Relaxed surfaces of CaBi2Se4 (R-3m)

Miller indices refer to the conventional cell with roughly a = 4.2 Å, c = 41.7 Å. A slab's termination, or an adsorbate's site, needn't be the most stable one. Unless it was free, the lattice is the bulk crystal's, which may come from another functional.

A (0001) slab (2 Bi, 1 Ca and 4 Se atoms), relaxed in r2SCAN+rVV10:
7
Lattice="4.159 0 0 -2.0795 3.6018 0 0 0 25.4126" pbc="T T F"
Se 0 0 7.521
Bi 0 2.401 9.043
Se 2.079 1.201 11.021
Ca 0 0 12.706
Se 0 2.401 14.392
Bi 2.079 1.201 16.369
Se 0 0 17.892
